Relaxed point defects in Cu2ZnSiTe2Se2 (C2)

Each is one defect in a periodic cell, named by the atoms that it adds and removes. Nearby atoms may have rearranged, and its site needn't be the most stable one. Unless it was free, the lattice is the bulk crystal's, which may come from another functional.

Sb in place of one Se atom (Cu12SbSe11Si6Te12Zn6, charge +1), relaxed in r2SCAN:
48
Lattice="-3.8788 8.6402 -5.1662 3.8788 8.6402 5.1662 5.0216 0 -10.3161" pbc="T T T"
Sb 1.899 10.168 -13.528
Cu 2.499 5.798 -11.783
Cu 2.682 11.609 -11.634
Te 0.601 7.263 -10.981
Zn 5.021 8.548 -10.309
Zn 5.044 14.332 -10.254
Te 3.005 4.433 -9.697
Te 3.024 10.16 -9.595
Cu 1.116 8.617 -8.891
Se 5.628 7.152 -8.326
Se -0.756 10.049 -8.346
Se 5.663 12.909 -8.329
Si 3.759 5.885 -7.772
Si 3.73 0.102 -7.741
Si 3.784 11.674 -7.713
Se 1.909 12.929 -7.15
Se 1.894 7.154 -7.133
Cu -0.017 5.788 -6.555
Cu 6.389 8.632 -6.586
Cu 0.009 11.541 -6.626
Te 4.493 4.316 -5.866
Te -1.883 7.361 -5.764
Te 4.544 10.195 -5.797
Zn 2.467 2.726 -5.186
Zn 2.55 8.562 -5.199
Zn 2.492 14.318 -5.159
Te 0.516 4.401 -4.507
Te 6.877 7.248 -4.512
Te 0.589 10.244 -4.53
Cu 5.002 5.702 -3.785
Cu -1.151 8.635 -3.701
Cu 5.023 11.555 -3.702
Se 3.148 7.155 -3.243
Se 3.148 12.966 -3.152
Si 1.242 0.177 -2.59
Si 1.302 5.895 -2.612
Si 1.301 11.684 -2.56
Se -0.573 7.134 -1.976
Se 5.728 10.024 -1.994
Se -0.531 13.002 -1.972
Cu 3.884 8.592 -1.464
Te 2.026 4.437 -0.7
Te 2.009 10.136 -0.685
Zn -0.007 2.836 -0.117
Te 4.376 7.291 0.685
Cu 2.484 5.758 1.425
Cu 2.501 11.51 1.38
Se 3.229 10.043 3.127

Sb in place of one Se atom (Cu32SbSe31Si16Te32Zn16, charge -1), relaxed in r2SCAN:
128
Lattice="15.29 0 -5.1418 5.0216 11.5203 -10.3161 -5.0216 11.5203 10.3161" pbc="T T T"
Se 17.13 12.898 -12.264
Cu 15.272 11.484 -11.722
Te 13.422 13.044 -10.978
Zn 17.795 8.549 -10.3
Zn 11.433 11.431 -10.3
Zn 17.788 14.3 -10.328
Te 9.455 13.052 -9.663
Te 15.778 10.157 -9.619
Te 15.796 15.931 -9.63
Cu 13.897 8.619 -8.862
Cu 7.635 11.413 -8.946
Cu 13.907 14.398 -8.872
Se 12.021 10.025 -8.319
Sb 5.823 12.961 -8.296
Se 12.033 15.808 -8.338
Si 10.156 8.765 -7.693
Si 3.758 11.679 -7.711
Si 16.543 11.665 -7.723
Si 10.161 14.552 -7.734
Si 16.541 17.43 -7.718
Se 14.69 7.157 -7.125
Se 8.298 10.03 -7.146
Se 14.676 12.925 -7.129
Se 8.348 15.871 -7.127
Se 14.682 18.694 -7.124
Cu 12.814 5.737 -6.577
Cu 6.391 8.646 -6.581
Cu 12.792 11.511 -6.577
Cu 12.804 17.274 -6.584
Cu 6.464 14.536 -6.497
Te 10.936 7.249 -5.808
Te 4.473 10.123 -5.808
Te 10.905 13.041 -5.829
Te 4.492 15.953 -5.796
Te 10.921 18.807 -5.832
Zn 8.869 11.457 -5.174
Zn 8.911 5.678 -5.139
Zn 15.287 14.323 -5.149
Zn 8.928 17.216 -5.127
Zn 15.269 20.122 -5.133
Te 13.278 4.41 -4.472
Te 6.913 7.29 -4.487
Te 13.285 10.169 -4.472
Te 6.889 13.088 -4.478
Te 13.288 15.932 -4.477
Te 6.901 18.807 -4.477
Te 13.26 21.681 -4.454
Cu 11.407 2.867 -3.699
Cu 5.014 5.764 -3.732
Cu 11.388 8.637 -3.717
Cu 5.008 11.522 -3.747
Cu 11.397 14.395 -3.724
Cu 5.008 17.291 -3.699
Cu 11.39 20.149 -3.714
Se 9.517 4.273 -3.169
Se 3.136 7.173 -3.193
Se 9.506 10.05 -3.192
Se 3.12 12.921 -3.184
Se 9.514 15.789 -3.161
Se 3.114 18.677 -3.188
Se 9.514 21.552 -3.173
Si 7.647 3.027 -2.562
Si 1.281 5.917 -2.58
Si 14.027 5.896 -2.559
Si 7.646 8.791 -2.573
Si 7.648 20.304 -2.567
Si 7.645 14.529 -2.545
Se 5.779 4.291 -1.987
Se 12.165 7.171 -1.972
Se 5.786 10.061 -1.988
Se 12.171 12.925 -1.978
Se 5.782 15.806 -1.966
Se 12.16 18.674 -1.974
Se 5.788 21.567 -1.977
Cu 3.889 2.884 -1.43
Cu 10.286 5.752 -1.42
Cu 3.904 8.644 -1.438
Cu 10.287 11.51 -1.431
Cu 3.894 14.39 -1.427
Cu 10.286 17.262 -1.417
Cu 3.927 20.127 -1.445
Te 1.997 4.419 -0.693
Te 8.399 7.283 -0.668
Te 2.006 10.159 -0.675
Te 2.006 15.92 -0.673
Te 8.4 18.794 -0.663
Te 2.028 21.64 -0.723
Te 8.407 13.033 -0.647
Zn 0.011 2.766 -0.005
Zn 6.387 5.684 -0.003
Zn -0.002 8.551 0.004
Zn 12.775 8.556 0.006
Zn 6.391 11.441 0.003
Zn 12.775 14.321 0.011
Zn 6.385 17.197 0.016
Te 4.387 7.297 0.664
Te 10.785 10.162 0.666
Te 4.386 13.05 0.679
Te 10.785 15.934 0.687
Te 4.391 18.809 0.682
Cu 2.496 5.76 1.418
Cu 8.889 8.639 1.44
Cu 2.496 11.514 1.433
Cu 8.89 14.405 1.434
Cu 2.494 17.278 1.435
Se 0.611 7.156 1.98
Se 7.004 10.043 1.981
Se 0.614 12.922 1.974
Se 7.009 15.796 1.988
Se 0.614 18.688 1.974
Si 5.139 8.787 2.583
Si -1.253 11.663 2.582
Si 11.518 11.665 2.588
Si 5.138 14.543 2.597
Si -1.253 17.434 2.578
Se 9.652 12.914 3.147
Se 3.272 10.046 3.181
Se 3.272 15.809 3.183
Cu 1.391 8.627 3.73
Cu 7.791 11.497 3.749
Cu 1.39 14.391 3.732
Te -0.496 10.158 4.485
Te 5.903 13.037 4.497
Te -0.501 15.92 4.481
Zn 3.89 11.443 5.167
Te 1.882 13.049 5.836
Cu -0.013 11.518 6.592
Se -1.897 12.924 7.13

Sb in place of one Se atom (Cu32SbSe31Si16Te32Zn16, atomic moments summing to 0.7 μB), relaxed in r2SCAN:
128
Lattice="15.29 0 -5.1418 5.0216 11.5203 -10.3161 -5.0216 11.5203 10.3161" pbc="T T T"
Si 19.01 11.662 -12.829
Se 17.116 12.903 -12.266
Cu 15.266 11.474 -11.738
Te 13.425 13.043 -10.984
Zn 17.786 8.54 -10.296
Zn 11.449 11.418 -10.312
Zn 17.767 14.278 -10.302
Te 9.485 13.075 -9.677
Te 15.779 10.156 -9.629
Te 15.803 15.939 -9.63
Cu 13.897 8.623 -8.871
Cu 7.689 11.469 -8.892
Cu 13.918 14.397 -8.879
Se 12.027 10.032 -8.322
Sb 5.787 12.97 -8.327
Se 12.052 15.814 -8.335
Si 10.17 8.764 -7.707
Si 16.538 11.658 -7.724
Si 10.196 14.549 -7.733
Se 8.366 15.87 -7.159
Se 14.687 7.16 -7.134
Se 8.313 10.019 -7.124
Se 14.678 12.924 -7.133
Se 14.691 18.703 -7.121
Cu 12.801 5.749 -6.606
Cu 6.393 8.644 -6.582
Cu 12.801 11.508 -6.575
Cu 12.813 17.282 -6.578
Cu 6.532 14.527 -6.469
Te 10.93 7.258 -5.817
Te 4.472 10.116 -5.805
Te 10.917 13.04 -5.824
Te 4.498 15.896 -5.848
Te 10.921 18.806 -5.83
Zn 15.277 2.823 -5.177
Zn 8.903 5.679 -5.156
Zn 15.288 8.556 -5.151
Zn 8.902 11.443 -5.156
Zn 15.286 14.321 -5.15
Zn 8.922 17.219 -5.124
Zn 15.265 20.097 -5.116
Te 13.254 4.425 -4.49
Te 6.911 7.295 -4.488
Te 13.287 10.165 -4.472
Te 6.9 13.042 -4.463
Te 13.289 15.933 -4.476
Te 6.889 18.798 -4.49
Te 13.257 21.685 -4.457
Cu 11.398 2.866 -3.711
Cu 5.014 5.766 -3.737
Cu 11.398 8.63 -3.716
Cu 4.993 11.505 -3.737
Cu 11.402 14.397 -3.719
Cu 4.992 17.262 -3.734
Cu 11.381 20.151 -3.714
Se 9.515 4.277 -3.18
Se 3.135 7.172 -3.193
Se 9.521 10.041 -3.177
Se 3.119 12.913 -3.177
Se 9.514 15.789 -3.17
Se 3.125 18.683 -3.187
Se 9.491 21.544 -3.186
Si 7.646 3.027 -2.57
Si 1.275 5.923 -2.592
Si 14.031 5.905 -2.586
Si 7.65 8.789 -2.57
Si 7.649 14.537 -2.551
Si 1.254 17.429 -2.57
Si 14.032 17.43 -2.56
Si 7.628 20.296 -2.57
Se 5.787 4.3 -1.991
Se 12.173 7.161 -1.969
Se 5.787 10.052 -1.985
Se 12.17 12.923 -1.977
Se 5.775 15.796 -1.987
Se 12.157 18.677 -1.976
Se 5.772 21.565 -1.98
Cu 3.891 2.899 -1.448
Cu 10.288 5.747 -1.426
Cu 3.902 8.642 -1.439
Cu 10.292 11.506 -1.419
Cu 3.892 14.387 -1.426
Cu 10.28 17.267 -1.422
Cu 3.882 20.156 -1.426
Te 1.998 4.425 -0.704
Te 8.407 7.281 -0.666
Te 2.007 10.157 -0.678
Te 8.407 13.033 -0.659
Te 2.008 15.919 -0.674
Te 8.392 18.794 -0.669
Te 1.999 21.69 -0.668
Zn 6.392 5.685 -0.004
Zn 12.779 8.564 0.002
Zn 6.387 11.441 -0.001
Zn 12.775 14.326 0.002
Zn 6.375 17.203 -0.01
Te 4.395 7.3 0.662
Te 10.783 10.169 0.689
Te 4.383 13.044 0.675
Te 10.78 15.934 0.678
Te 4.382 18.81 0.679
Cu 2.498 5.77 1.402
Cu 8.886 8.638 1.44
Cu 2.49 11.512 1.429
Cu 8.879 14.41 1.423
Cu 2.492 17.274 1.434
Se 0.615 7.158 1.969
Se 7.005 10.045 1.98
Se 0.612 12.922 1.971
Se 6.996 15.801 1.966
Se 0.614 18.681 1.981
Si 5.137 8.791 2.582
Si -1.252 11.665 2.58
Si 11.515 11.692 2.593
Si 5.133 14.543 2.588
Se 3.266 10.041 3.172
Se 9.639 12.934 3.153
Se 3.267 15.803 3.177
Cu 1.385 8.627 3.725
Cu 7.784 11.501 3.744
Cu 1.385 14.39 3.729
Te -0.497 10.16 4.483
Te 5.893 13.035 4.49
Te -0.502 15.92 4.481
Zn 3.873 11.442 5.152
Te 1.874 13.049 5.833
Cu -0.018 11.518 6.59
Se -1.897 12.93 7.128

Bi in place of one Si atom (BiCu12Se12Si5Te12Zn6, charge -1), loosely relaxed in r2SCAN:
48
Lattice="-3.8788 8.6402 -5.1662 3.8788 8.6402 5.1662 5.0216 0 -10.3161" pbc="T T T"
Se 2.325 10.246 -13.696
Cu 2.594 5.643 -11.7
Cu 2.604 11.537 -11.748
Te 0.71 7.088 -10.815
Zn 4.867 8.528 -10.316
Te 3.091 4.278 -9.626
Te 2.926 10.168 -9.62
Cu 1.116 8.559 -8.81
Se 5.599 7.116 -8.4
Se -0.756 10.034 -8.355
Se 5.636 12.92 -8.338
Bi 3.782 0.399 -7.739
Si 3.78 5.831 -7.739
Si 3.774 11.666 -7.741
Se 1.957 7.112 -7.083
Se 1.913 12.921 -7.145
Cu 6.436 8.564 -6.669
Cu 0.03 5.734 -6.601
Cu 0.046 11.488 -6.612
Te 4.464 4.277 -5.852
Te -1.835 7.285 -5.858
Te 4.624 10.171 -5.861
Zn 2.688 8.524 -5.17
Zn 2.367 2.789 -5.139
Zn 2.476 14.318 -5.148
Te 6.846 7.098 -4.659
Te 0.721 10.154 -4.554
Te 0.458 4.439 -4.452
Cu 4.963 5.65 -3.782
Cu -1.09 8.57 -3.811
Cu 4.944 11.545 -3.735
Se 3.152 7.127 -3.176
Se 3.081 12.951 -3.179
Si 1.266 0.147 -2.584
Si 1.267 5.914 -2.58
Si 1.266 11.643 -2.582
Se -0.622 7.126 -1.99
Se -0.551 12.948 -1.984
Se 5.23 10.245 -1.793
Cu 3.62 8.574 -1.357
Te 2.077 4.439 -0.709
Te 1.814 10.157 -0.609
Zn 0.161 2.791 -0.03
Zn 0.05 14.316 -0.018
Te 4.363 7.288 0.689
Cu 2.508 5.734 1.441
Cu 2.485 11.493 1.448
Se 3.288 10.034 3.188

Bi in place of one Si atom (BiCu32Se32Si15Te32Zn16, atomic moments summing to 0.7 μB), relaxed in r2SCAN:
128
Lattice="15.29 0 -5.1418 5.0216 11.5203 -10.3161 -5.0216 11.5203 10.3161" pbc="T T T"
Bi 19.049 11.853 -12.873
Se 16.724 13.123 -12.125
Cu 15.115 11.448 -11.681
Te 13.326 13.066 -10.942
Zn 17.784 8.524 -10.293
Zn 11.414 11.361 -10.301
Zn 17.698 14.344 -10.252
Te 9.506 13.073 -9.679
Te 15.781 10.135 -9.62
Te 15.752 15.965 -9.604
Cu 13.912 8.588 -8.861
Cu 7.71 11.461 -8.935
Cu 13.899 14.395 -8.845
Se 6.095 13.116 -8.483
Se 12.044 10.004 -8.323
Se 12.038 15.816 -8.331
Si 10.18 8.744 -7.725
Si 16.542 11.647 -7.72
Si 10.186 14.551 -7.719
Si 16.535 17.428 -7.705
Se 14.682 7.126 -7.118
Se 8.325 10.013 -7.139
Se 14.679 12.907 -7.125
Se 8.353 15.848 -7.132
Se 14.682 18.685 -7.125
Cu 12.81 5.699 -6.555
Cu 6.469 8.571 -6.586
Cu 12.802 11.49 -6.575
Cu 6.489 14.447 -6.574
Cu 12.81 17.268 -6.573
Te 10.899 18.776 -5.85
Te 10.931 7.246 -5.818
Te 10.917 13.02 -5.827
Te 4.499 15.852 -5.832
Te 4.594 9.983 -5.665
Zn 8.892 5.681 -5.179
Zn 15.287 8.531 -5.14
Zn 8.9 11.428 -5.147
Zn 8.91 17.2 -5.125
Te 13.209 21.513 -4.632
Te 13.316 4.343 -4.469
Te 6.912 7.267 -4.456
Te 13.287 10.149 -4.47
Te 6.89 13.036 -4.491
Te 13.284 15.917 -4.475
Te 6.88 18.777 -4.488
Cu 11.333 2.921 -3.721
Cu 4.998 5.756 -3.732
Cu 11.399 8.612 -3.714
Cu 5.014 11.496 -3.687
Cu 11.399 14.377 -3.72
Cu 4.999 17.224 -3.741
Cu 11.332 20.091 -3.72
Se 9.463 4.323 -3.187
Se 3.125 7.16 -3.184
Se 9.526 10.025 -3.175
Se 3.117 12.902 -3.189
Se 9.519 15.776 -3.173
Se 3.132 18.645 -3.19
Se 9.487 21.526 -3.174
Si 7.627 3.03 -2.581
Si 1.274 5.902 -2.588
Si 7.655 8.784 -2.556
Si 7.649 14.522 -2.571
Si 7.625 20.266 -2.57
Se 5.772 4.293 -1.991
Se 12.18 7.135 -1.974
Se 12.174 12.91 -1.973
Se 5.783 15.777 -1.98
Se 12.163 18.659 -1.972
Se 5.77 21.535 -1.982
Se 5.794 10.035 -1.947
Cu 3.905 2.87 -1.453
Cu 10.281 5.753 -1.422
Cu 3.897 8.632 -1.431
Cu 10.296 11.497 -1.419
Cu 3.897 14.369 -1.433
Cu 10.287 17.245 -1.418
Cu 3.896 20.113 -1.438
Te 2.056 4.433 -0.697
Te 8.403 7.278 -0.657
Te 2.002 10.143 -0.672
Te 8.41 13.025 -0.665
Te 2.012 15.903 -0.679
Te 8.4 18.771 -0.664
Te 2.024 21.649 -0.68
Zn 0.105 2.819 -0.038
Zn 6.387 5.682 -0.002
Zn 6.389 11.444 0.006
Zn 0.001 14.308 0.003
Zn 6.397 17.164 0.008
Zn 0.016 20.046 -0.008
Te 4.384 7.289 0.667
Te 10.785 10.154 0.685
Te 4.378 13.036 0.679
Te 10.775 15.912 0.69
Te 4.394 18.781 0.672
Cu 2.504 5.762 1.437
Cu 8.888 8.634 1.444
Cu 2.489 11.501 1.434
Cu 2.502 17.252 1.429
Cu 8.89 14.369 1.451
Se 0.61 7.132 1.983
Se 6.994 10.03 1.951
Se 0.615 12.906 1.977
Se 7.009 15.772 1.988
Se 0.627 18.655 1.974
Si -1.251 5.861 2.583
Si 5.133 8.783 2.576
Si -1.252 11.651 2.582
Si 5.138 14.523 2.595
Si -1.252 17.413 2.58
Se 3.264 10.029 3.177
Se 9.672 12.906 3.2
Se 3.27 15.783 3.175
Cu 1.386 8.613 3.73
Cu 7.771 11.489 3.703
Cu 1.386 14.375 3.735
Te -0.5 10.14 4.484
Te 5.898 13.023 4.505
Te -0.499 15.908 4.485
Zn -2.508 8.532 5.158
Zn 3.881 11.425 5.161
Zn -2.51 14.307 5.155
Te 1.872 13.029 5.837
Cu -0.017 11.495 6.591
Se -1.891 12.902 7.132
Si -3.757 11.647 7.744

Ag in place of one Zn atom (AgCu12Se12Si6Te12Zn5, charge -1), relaxed in r2SCAN:
48
Lattice="-3.8788 8.6402 -5.1662 3.8788 8.6402 5.1662 5.0216 0 -10.3161" pbc="T T T"
Se 1.791 9.964 -13.39
Cu 2.534 5.752 -11.752
Cu 2.522 11.507 -11.712
Te 0.631 7.244 -10.966
Te 2.947 4.464 -9.605
Te 3.023 10.16 -9.625
Cu 1.121 8.621 -8.884
Se -0.761 10.043 -8.357
Se 5.609 7.141 -8.339
Se 5.66 12.925 -8.347
Si 3.798 0.14 -7.687
Si 3.716 5.92 -7.738
Si 3.8 11.667 -7.735
Se 1.922 12.904 -7.153
Se 1.881 7.204 -7.094
Cu 0.005 5.755 -6.592
Cu 6.405 8.584 -6.592
Cu 0.026 11.507 -6.618
Te -1.88 7.298 -5.862
Te 4.508 4.418 -5.831
Te 4.558 10.177 -5.822
Zn 2.512 2.806 -5.159
Zn 2.515 8.623 -5.158
Zn 2.513 14.281 -5.159
Te 0.521 4.421 -4.486
Te 6.912 7.297 -4.455
Te 0.47 10.175 -4.496
Cu 5.024 5.755 -3.726
Cu -1.379 8.583 -3.722
Cu 5.004 11.507 -3.699
Se 3.148 7.202 -3.223
Se 3.105 12.905 -3.165
Si 1.231 0.141 -2.629
Si 1.312 5.92 -2.578
Si 1.229 11.665 -2.583
Se -0.582 7.139 -1.979
Se 5.789 10.041 -1.962
Se -0.63 12.926 -1.971
Cu 3.909 8.62 -1.434
Te 2.083 4.464 -0.712
Te 2.005 10.157 -0.692
Ag 0.004 2.792 -0.002
Zn 0.001 8.544 -0.002
Zn 0.005 14.34 0
Te 4.396 7.246 0.65
Cu 2.489 5.754 1.435
Cu 2.511 11.505 1.393
Se 3.237 9.964 3.072

Ag in place of one Zn atom (AgCu12Se12Si6Te12Zn5, charge -3), loosely relaxed in r2SCAN:
48
Lattice="-3.8788 8.6402 -5.1662 3.8788 8.6402 5.1662 5.0216 0 -10.3161" pbc="T T T"
Se 1.823 9.93 -13.362
Cu 2.574 5.75 -11.739
Cu 2.274 11.474 -11.62
Te 0.672 7.244 -10.954
Zn 4.908 14.303 -10.328
Te 3.239 4.434 -9.685
Te 3.01 10.171 -9.593
Cu 1.114 8.634 -8.865
Se 5.583 7.223 -8.373
Se -0.8 10.04 -8.397
Se 5.649 12.933 -8.335
Si 3.746 5.924 -7.772
Si 3.812 0.129 -7.665
Si 3.802 11.675 -7.716
Se 1.929 7.215 -7.111
Se 1.938 12.907 -7.118
Cu 0.071 5.777 -6.602
Cu 6.404 8.594 -6.593
Cu 0.048 11.429 -6.626
Te -1.926 7.216 -5.883
Te 4.338 4.448 -5.782
Te 4.585 10.191 -5.809
Zn 2.369 2.831 -5.152
Zn 2.533 8.606 -5.165
Zn 2.628 14.233 -5.067
Te 0.525 10.073 -4.559
Te 0.431 4.453 -4.44
Te 6.892 7.327 -4.425
Cu -1.357 8.548 -3.785
Cu 5.027 5.75 -3.694
Cu 5.331 11.498 -3.749
Se 3.161 7.21 -3.198
Se 3.545 12.945 -3.241
Si 1.187 12.073 -2.793
Si 1.234 0.09 -2.642
Si 1.326 5.926 -2.556
Se -0.559 7.168 -1.976
Se 5.797 10.027 -1.951
Se -1.061 13.045 -1.78
Cu 3.863 8.658 -1.376
Te 1.955 10.28 -0.847
Te 2.202 4.504 -0.7
Ag 0.255 2.666 -0.086
Zn 0.062 8.668 -0.055
Te 4.426 7.188 0.647
Cu 2.437 11.446 1.334
Cu 2.452 5.794 1.516
Se 3.249 9.942 3.034

Co in place of one Si atom (CoCu12Se12Si5Te12Zn6, charge -1, atomic moments summing to 3.5 μB), loosely relaxed in r2SCAN:
48
Lattice="-3.8788 8.6402 -5.1662 3.8788 8.6402 5.1662 5.0216 0 -10.3161" pbc="T T T"
Se 1.803 10.069 -13.516
Cu 2.547 11.51 -11.787
Cu 2.506 5.736 -11.709
Te 0.625 7.278 -10.97
Zn 4.966 8.556 -10.321
Zn 4.956 14.341 -10.328
Te 3.025 4.372 -9.635
Te 2.982 10.182 -9.635
Cu 1.123 8.595 -8.87
Se 5.618 7.149 -8.359
Se -0.756 10.043 -8.354
Se 5.629 12.937 -8.338
Co 3.767 0.16 -7.736
Si 3.768 5.878 -7.736
Si 3.767 11.676 -7.736
Se 1.917 7.148 -7.111
Se 1.905 12.936 -7.134
Cu 0.003 5.765 -6.576
Cu 6.413 8.595 -6.601
Cu 0.031 11.506 -6.607
Te 4.51 4.372 -5.838
Te -1.883 7.294 -5.826
Te 4.553 10.182 -5.836
Zn 2.451 2.763 -5.215
Zn 2.571 8.556 -5.149
Zn 2.578 14.342 -5.146
Te 0.492 4.41 -4.477
Te 6.911 7.277 -4.502
Te 0.546 10.164 -4.501
Cu 5.03 5.735 -3.762
Cu -1.365 8.669 -3.729
Cu 4.988 11.51 -3.684
Se 3.137 7.148 -3.164
Se 3.11 12.931 -3.157
Si 1.257 0.151 -2.577
Si 1.257 5.903 -2.578
Si 1.257 11.667 -2.578
Se -0.623 7.149 -1.99
Se 5.732 10.069 -1.954
Se -0.598 12.929 -2
Cu 3.879 8.67 -1.425
Te 2.021 4.409 -0.679
Te 1.967 10.164 -0.654
Zn 0.064 2.764 0.062
Te 4.396 7.294 0.672
Cu 2.51 5.764 1.42
Cu 2.482 11.507 1.452
Se 3.27 10.045 3.2

Co in place of one Si atom (CoCu12Se12Si5Te12Zn6, charge +1, atomic moments summing to 1.9 μB), loosely relaxed in r2SCAN:
48
Lattice="-3.8788 8.6402 -5.1662 3.8788 8.6402 5.1662 5.0216 0 -10.3161" pbc="T T T"
Se 1.769 10.055 -13.527
Cu 2.549 11.496 -11.812
Cu 2.507 5.746 -11.713
Te 0.623 7.298 -10.98
Zn 4.995 8.533 -10.32
Zn 4.963 14.338 -10.332
Te 3.006 10.178 -9.653
Te 3.006 4.376 -9.631
Cu 1.137 8.603 -8.879
Se 5.635 7.146 -8.353
Se -0.742 10.034 -8.345
Se 5.624 12.955 -8.335
Co 3.768 0.159 -7.735
Si 3.767 5.89 -7.736
Si 3.768 11.667 -7.736
Se 1.9 7.146 -7.118
Se 1.912 12.955 -7.136
Cu -0.007 5.763 -6.562
Cu 6.396 8.602 -6.591
Cu 0.043 11.525 -6.614
Te 4.529 4.377 -5.841
Te -1.889 7.299 -5.808
Te 4.529 10.179 -5.819
Zn 2.485 2.762 -5.177
Zn 2.543 8.533 -5.151
Zn 2.571 14.339 -5.14
Te 0.498 4.392 -4.483
Te 6.911 7.298 -4.489
Te 0.538 10.167 -4.509
Cu 5.029 5.745 -3.757
Cu -1.371 8.688 -3.723
Cu 4.986 11.495 -3.659
Se 3.139 7.148 -3.156
Se 3.12 12.936 -3.151
Si 1.257 0.145 -2.578
Si 1.257 5.88 -2.577
Si 1.257 11.66 -2.578
Se -0.625 7.149 -1.998
Se -0.606 12.936 -2.004
Se 5.766 10.054 -1.944
Cu 3.885 8.686 -1.432
Te 2.015 4.392 -0.672
Te 1.978 10.167 -0.646
Zn 0.028 2.761 0.02
Te 4.401 7.299 0.652
Cu 2.52 5.763 1.408
Cu 2.471 11.524 1.459
Se 3.255 10.032 3.189

Co in place of one Si atom (CoCu12Se12Si5Te12Zn6, charge -3, atomic moments summing to 1.9 μB), relaxed in r2SCAN:
48
Lattice="-3.8788 8.6402 -5.1662 3.8788 8.6402 5.1662 5.0216 0 -10.3161" pbc="T T T"
Se 1.811 10.027 -13.468
Cu 2.543 11.509 -11.79
Cu 2.498 5.736 -11.681
Te 0.637 7.282 -10.94
Zn 4.927 8.547 -10.333
Zn 4.949 14.375 -10.329
Zn 5.119 2.709 -10.182
Te 3.07 4.335 -9.635
Te 2.975 10.194 -9.634
Cu 1.131 8.598 -8.854
Se 5.605 7.157 -8.378
Se -0.761 10.059 -8.361
Se 5.654 12.967 -8.35
Co 3.768 0.069 -7.736
Si 3.767 5.869 -7.736
Si 3.768 11.715 -7.735
Se 1.93 7.157 -7.093
Se 1.882 12.967 -7.121
Cu 0.009 5.76 -6.584
Cu 6.404 8.597 -6.617
Cu 0.023 11.513 -6.591
Te 4.464 4.337 -5.837
Te -1.871 7.314 -5.843
Te 4.559 10.194 -5.837
Zn 2.415 2.711 -5.289
Zn 2.607 8.548 -5.139
Zn 2.586 14.376 -5.144
Te 0.516 4.418 -4.469
Te 6.899 7.281 -4.531
Te 0.586 10.146 -4.507
Cu 5.038 5.735 -3.79
Cu -1.364 8.682 -3.742
Cu 4.992 11.508 -3.68
Se 3.161 7.157 -3.153
Se 3.107 12.929 -3.172
Si 1.257 0.177 -2.578
Si 1.257 5.945 -2.578
Si 1.257 11.666 -2.577
Se -0.648 7.157 -2.003
Se 5.725 10.027 -2.002
Se -0.594 12.929 -1.984
Cu 3.878 8.682 -1.413
Te 1.997 4.418 -0.686
Te 1.928 10.145 -0.647
Te 4.385 7.314 0.688
Cu 2.505 5.76 1.428
Cu 2.49 11.512 1.437
Se 3.274 10.059 3.207

Co in place of one Si atom (CoCu12Se12Si5Te12Zn6, charge -2, atomic moments summing to 2.7 μB), relaxed in r2SCAN:
48
Lattice="-3.8788 8.6402 -5.1662 3.8788 8.6402 5.1662 5.0216 0 -10.3161" pbc="T T T"
Se 1.847 10.055 -13.506
Cu 2.542 11.516 -11.785
Cu 2.492 5.731 -11.693
Te 0.625 7.288 -10.991
Zn 4.94 8.55 -10.328
Zn 4.946 14.359 -10.314
Te 3.056 4.354 -9.636
Te 2.965 10.181 -9.639
Cu 1.116 8.577 -8.882
Se 5.613 7.157 -8.369
Se -0.757 10.049 -8.36
Se 5.634 12.931 -8.339
Co 3.768 0.195 -7.736
Si 3.767 5.881 -7.736
Si 3.768 11.677 -7.736
Se 1.921 7.157 -7.103
Se 1.901 12.929 -7.132
Cu 0.006 5.762 -6.584
Cu 6.419 8.577 -6.59
Cu 0.021 11.504 -6.599
Te 4.478 4.355 -5.835
Te -1.883 7.298 -5.84
Te 4.571 10.182 -5.832
Zn 2.431 2.747 -5.246
Zn 2.588 14.358 -5.159
Zn 2.595 8.55 -5.144
Te 0.502 4.422 -4.467
Te 6.91 7.288 -4.48
Te 0.579 10.154 -4.504
Cu 5.045 5.731 -3.776
Cu -1.339 8.657 -3.748
Cu 4.992 11.515 -3.686
Se 3.159 7.148 -3.161
Se 3.109 12.932 -3.172
Si 1.257 0.17 -2.578
Si 1.257 5.938 -2.578
Si 1.257 11.671 -2.577
Se -0.645 7.148 -1.994
Se 5.689 10.055 -1.965
Se -0.596 12.932 -1.983
Cu 3.854 8.657 -1.405
Te 2.011 4.422 -0.688
Te 1.936 10.153 -0.65
Zn 0.082 2.746 0.09
Te 4.396 7.297 0.686
Cu 2.507 5.761 1.429
Cu 2.492 11.504 1.444
Se 3.27 10.048 3.204

Co in place of one Si atom (CoCu12Se12Si5Te12Zn6, atomic moments summing to 1.1 μB), loosely relaxed in r2SCAN:
48
Lattice="-3.8788 8.6402 -5.1662 3.8788 8.6402 5.1662 5.0216 0 -10.3161" pbc="T T T"
Se 1.793 10.045 -13.513
Cu 2.551 11.503 -11.808
Cu 2.503 5.744 -11.706
Te 0.635 7.298 -10.977
Zn 5.054 2.75 -10.27
Zn 4.966 8.533 -10.33
Zn 4.958 14.347 -10.325
Te 2.99 10.175 -9.652
Te 3.015 4.378 -9.628
Cu 1.135 8.592 -8.875
Se 5.625 7.154 -8.367
Se -0.747 10.039 -8.344
Se 5.624 12.946 -8.335
Co 3.768 0.175 -7.736
Si 3.768 5.894 -7.735
Si 3.768 11.66 -7.736
Se 1.91 7.154 -7.104
Se 1.912 12.946 -7.137
Cu -0.003 5.761 -6.571
Cu 6.399 8.592 -6.596
Cu 0.037 11.529 -6.608
Te 4.52 4.378 -5.843
Te -1.884 7.295 -5.818
Te 4.544 10.175 -5.82
Zn 2.481 2.752 -5.2
Zn 2.569 8.534 -5.142
Zn 2.576 14.347 -5.148
Te 0.504 4.397 -4.488
Te 6.9 7.299 -4.495
Te 0.555 10.166 -4.512
Cu 5.034 5.744 -3.765
Cu -1.352 8.685 -3.74
Cu 4.984 11.503 -3.663
Se 3.117 12.938 -3.161
Se 3.145 7.147 -3.147
Si 1.257 0.152 -2.577
Si 1.257 5.882 -2.578
Si 1.257 11.663 -2.578
Se -0.632 7.146 -2.009
Se 5.743 10.045 -1.957
Se -0.603 12.938 -1.995
Cu 3.866 8.685 -1.415
Te 2.009 4.395 -0.668
Te 1.958 10.165 -0.643
Te 4.397 7.295 0.664
Cu 2.516 5.76 1.416
Cu 2.477 11.529 1.453
Se 3.26 10.038 3.19
